Relaxed structures: Fm-3m CdF2(110) on Cmcm La3TaO7(001)

2 cells of CdF2(110) on 1 of La3TaO7(001), with [1-12] along [1-10]; the film is strained by +3.8% and −1.0% in the plane and −0.9% along its normal. The learned potential PET-MAD placed the film on the substrate, for up to three pairs of terminations. DFT then relaxed up to 6 Å on each side of the interface, with the rest of the substrate held and the rest of the film rigid, and the same atoms of each slab alone.

The interface (20 Cd, 40 F, 15 La, 35 O and 5 Ta atoms), relaxed in r2SCAN+rVV10:
115
Lattice="6.7355 0 0 2.5273 6.2433 0 0 0 50.4" pbc="T T F"
O 4.205 1.31 6.916
O 6.467 2.835 6.926
La 2.646 6.072 7.218
Ta 4.634 3.112 7.328
O 2.695 3.694 7.343
O 4.831 5.125 7.351
La 3.385 0.312 8.939
La 7.707 3.225 8.94
O 1.088 0.894 9.016
O 8.033 5.574 9.01
O 4.884 2.718 9.136
O 2.713 3.517 10.781
O 4.992 5.045 10.776
La 2.553 6.205 11.027
Ta 4.653 3.091 11.08
O 4.268 1.169 11.284
O 6.578 2.725 11.279
O 1.31 0.651 12.967
La 1.688 2.955 12.967
O 4.358 3.527 12.967
O 8.168 5.273 12.967
La 5.89 5.787 12.967
O 4.259 1.185 14.637
O 6.566 2.741 14.637
La 0 0 14.904
Ta 4.631 3.122 14.904
O 2.697 3.503 15.171
O 5.004 5.058 15.171
La 3.373 0.456 16.841
O 1.095 0.97 16.841
O 4.904 2.717 16.841
La 7.574 3.288 16.841
O 7.953 5.592 16.841
O 2.697 3.503 18.512
O 5.004 5.058 18.512
La 0 0 18.778
Ta 4.631 3.122 18.778
O 4.259 1.185 19.045
O 6.566 2.741 19.045
O 1.319 0.628 20.72
La 1.721 2.927 20.698
O 4.344 3.548 20.709
O 8.185 5.255 20.72
La 5.904 5.746 20.698
O 4.206 1.215 22.342
O 6.556 2.798 22.343
Ta 4.636 3.112 22.687
La 2.609 6.122 22.658
O 2.677 3.526 22.931
O 4.99 5.084 22.932
La 3.428 0.516 24.511
La 7.496 3.259 24.511
O 1.147 0.968 24.571
O 4.913 2.7 24.56
O 7.934 5.543 24.571
Cd 2.527 6.241 26.289
F 2.441 3.673 26.375
F 4.944 5.353 26.375
F 4.47 0.889 26.707
F 6.756 2.433 26.706
Cd 4.595 3.169 26.726
F 1.192 0.672 28.274
F 8.178 5.385 28.274
Cd 1.278 3.097 28.439
Cd 5.904 6.215 28.438
F 3.431 2.369 28.547
F 5.769 3.946 28.546
Cd 2.536 6.216 30.224
F 4.56 0.732 30.265
F 6.864 2.28 30.266
F 2.401 3.917 30.321
F 4.718 5.483 30.318
Cd 4.633 3.108 30.352
F 1.159 0.765 32.17
F 3.474 2.326 32.17
Cd 1.265 3.106 32.17
F 5.79 3.887 32.17
F 8.106 5.447 32.17
Cd 5.896 6.228 32.17
F 4.527 0.765 34.054
F 6.842 2.326 34.054
Cd 4.632 3.106 34.054
F 2.422 3.887 34.054
F 4.738 5.447 34.054
Cd 2.528 6.228 34.054
F 1.159 0.765 35.938
F 3.474 2.326 35.938
Cd 1.265 3.106 35.938
F 5.79 3.887 35.938
F 8.106 5.447 35.938
Cd 5.896 6.228 35.938
F 4.527 0.765 37.822
F 6.842 2.326 37.822
Cd 4.632 3.106 37.822
F 2.422 3.887 37.822
F 4.738 5.447 37.822
Cd 2.528 6.228 37.822
F 1.16 0.767 39.697
F 3.473 2.329 39.698
Cd 1.263 3.107 39.663
F 5.791 3.889 39.697
F 8.105 5.451 39.698
Cd 5.895 6.229 39.663
F 4.551 0.786 41.529
F 6.811 2.31 41.528
F 2.447 3.908 41.529
F 4.707 5.431 41.528
Cd 4.629 3.108 41.681
Cd 2.525 6.229 41.681
Cd 1.262 3.108 43.277
Cd 5.893 6.23 43.277
F 1.237 0.818 43.486
F 3.387 2.274 43.481
F 5.869 3.939 43.486
F 8.019 5.396 43.481

The strained slab of Fm-3m CdF2(110) alone (20 Cd and 40 F atoms), relaxed in r2SCAN+rVV10:
60
Lattice="6.7355 0 0 2.5273 6.2433 0 0 0 30.24" pbc="T T F"
F 4.608 0.803 6.645
F 6.76 2.255 6.645
F 2.504 3.924 6.645
F 4.656 5.375 6.645
Cd 4.632 3.089 6.844
Cd 2.528 6.211 6.843
Cd 1.264 3.091 8.457
Cd 5.895 6.213 8.456
F 1.184 0.768 8.583
F 3.448 2.291 8.584
F 5.816 3.891 8.583
F 8.079 5.414 8.584
F 4.527 0.751 10.412
F 6.843 2.311 10.413
F 2.423 3.874 10.413
F 4.739 5.434 10.412
Cd 4.633 3.092 10.453
Cd 2.529 6.214 10.454
F 1.159 0.751 12.294
F 3.475 2.312 12.294
Cd 1.265 3.092 12.294
F 5.791 3.873 12.294
F 8.106 5.434 12.294
Cd 5.897 6.214 12.294
F 4.527 0.751 14.178
F 6.843 2.312 14.178
Cd 4.633 3.092 14.178
F 2.423 3.873 14.178
F 4.739 5.434 14.178
Cd 2.529 6.214 14.178
F 1.159 0.751 16.063
F 3.475 2.312 16.063
Cd 1.265 3.092 16.063
F 5.791 3.873 16.063
F 8.106 5.434 16.063
Cd 5.897 6.214 16.063
F 4.527 0.751 17.947
F 6.843 2.312 17.947
Cd 4.633 3.092 17.947
F 2.423 3.873 17.947
F 4.739 5.434 17.947
Cd 2.529 6.214 17.947
F 1.16 0.754 19.822
F 3.474 2.315 19.822
Cd 1.264 3.094 19.787
F 5.792 3.875 19.822
F 8.105 5.437 19.822
Cd 5.896 6.215 19.787
F 4.551 0.773 21.654
F 6.811 2.296 21.652
F 2.447 3.894 21.654
F 4.707 5.418 21.652
Cd 4.63 3.094 21.806
Cd 2.525 6.216 21.806
Cd 1.262 3.094 23.402
Cd 5.894 6.216 23.402
F 1.238 0.804 23.611
F 3.388 2.26 23.605
F 5.869 3.925 23.611
F 8.019 5.382 23.605

The interface (20 Cd, 40 F, 15 La, 35 O and 5 Ta atoms), relaxed in r2SCAN+rVV10:
115
Lattice="6.7355 0 0 2.5273 6.2433 0 0 0 50.4" pbc="T T F"
O 1.303 1.067 7.13
O 4.942 2.657 7.099
O 7.79 5.439 7.133
La 3.519 0.588 7.173
La 7.394 3.206 7.182
O 2.672 3.551 8.665
O 4.972 5.099 8.662
Ta 4.609 3.154 8.931
La 2.635 6.086 8.867
O 4.149 1.249 9.298
O 6.547 2.858 9.302
O 1.314 0.623 10.873
La 1.709 2.925 10.914
O 4.334 3.562 10.905
O 8.193 5.261 10.868
La 5.91 5.756 10.915
O 4.259 1.185 12.552
O 6.566 2.741 12.552
La 0 0 12.819
Ta 4.631 3.122 12.819
O 2.697 3.503 13.086
O 5.004 5.058 13.086
La 3.373 0.456 14.756
O 1.095 0.97 14.756
O 4.904 2.717 14.756
La 7.574 3.288 14.756
O 7.953 5.592 14.756
O 2.697 3.503 16.427
O 5.004 5.058 16.427
La 0 0 16.693
Ta 4.631 3.122 16.693
O 4.259 1.185 16.96
O 6.566 2.741 16.96
O 1.31 0.651 18.631
La 1.688 2.955 18.631
O 4.358 3.527 18.631
O 8.168 5.273 18.631
La 5.89 5.787 18.631
O 4.265 1.198 20.325
O 6.553 2.737 20.314
La 6.727 0.007 20.533
Ta 4.623 3.14 20.599
O 2.693 3.503 20.825
O 5.009 5.068 20.826
La 3.376 0.471 22.5
O 1.094 0.947 22.457
La 7.555 3.284 22.51
O 7.948 5.594 22.458
O 4.868 2.808 22.57
O 2.744 3.561 24.102
La 6.712 0.023 24.303
O 4.962 5.078 24.26
Ta 4.561 3.149 24.533
O 4.405 1.125 24.591
O 6.596 2.572 24.572
Cd 5.851 6.161 26.134
F 3.382 2.607 26.338
Cd 7.826 3.008 26.312
F 8.056 5.297 26.276
F 1.194 0.671 26.371
F 5.452 3.849 26.415
F 4.232 0.612 28.114
F 6.562 2.15 28.182
Cd 4.394 3.003 28.307
F 2.07 3.738 28.268
F 4.413 5.297 28.333
Cd 9.036 6.104 28.255
F 0.909 0.683 30.132
F 3.244 2.193 30.098
Cd 7.736 2.981 30.114
F 5.576 3.76 30.133
F 7.844 5.371 30.097
Cd 5.634 6.108 30.085
F 4.261 0.641 31.984
F 6.577 2.202 31.984
Cd 4.367 2.983 31.984
F 2.157 3.763 31.984
F 4.473 5.324 31.984
Cd 8.998 6.104 31.984
F 0.893 0.641 33.869
F 3.209 2.202 33.869
Cd 7.735 2.983 33.869
F 5.525 3.763 33.869
F 7.841 5.324 33.869
Cd 5.631 6.104 33.869
F 4.261 0.641 35.753
F 6.577 2.202 35.753
Cd 4.367 2.983 35.753
F 2.157 3.763 35.753
F 4.473 5.324 35.753
Cd 8.998 6.104 35.753
F 0.893 0.641 37.637
F 3.209 2.202 37.637
Cd 7.735 2.983 37.637
F 5.525 3.763 37.637
F 7.841 5.324 37.637
Cd 5.631 6.104 37.637
F 4.262 0.644 39.512
F 6.576 2.206 39.513
Cd 4.366 2.984 39.478
F 2.158 3.766 39.512
F 4.472 5.327 39.513
Cd 8.997 6.106 39.478
F 0.918 0.663 41.344
F 3.178 2.186 41.343
F 5.549 3.785 41.344
F 7.809 5.308 41.343
Cd 7.731 2.984 41.496
Cd 5.627 6.106 41.496
Cd 4.364 2.985 43.092
Cd 8.995 6.106 43.092
F 4.34 0.694 43.301
F 6.49 2.151 43.296
F 2.236 3.816 43.301
F 4.386 5.272 43.296
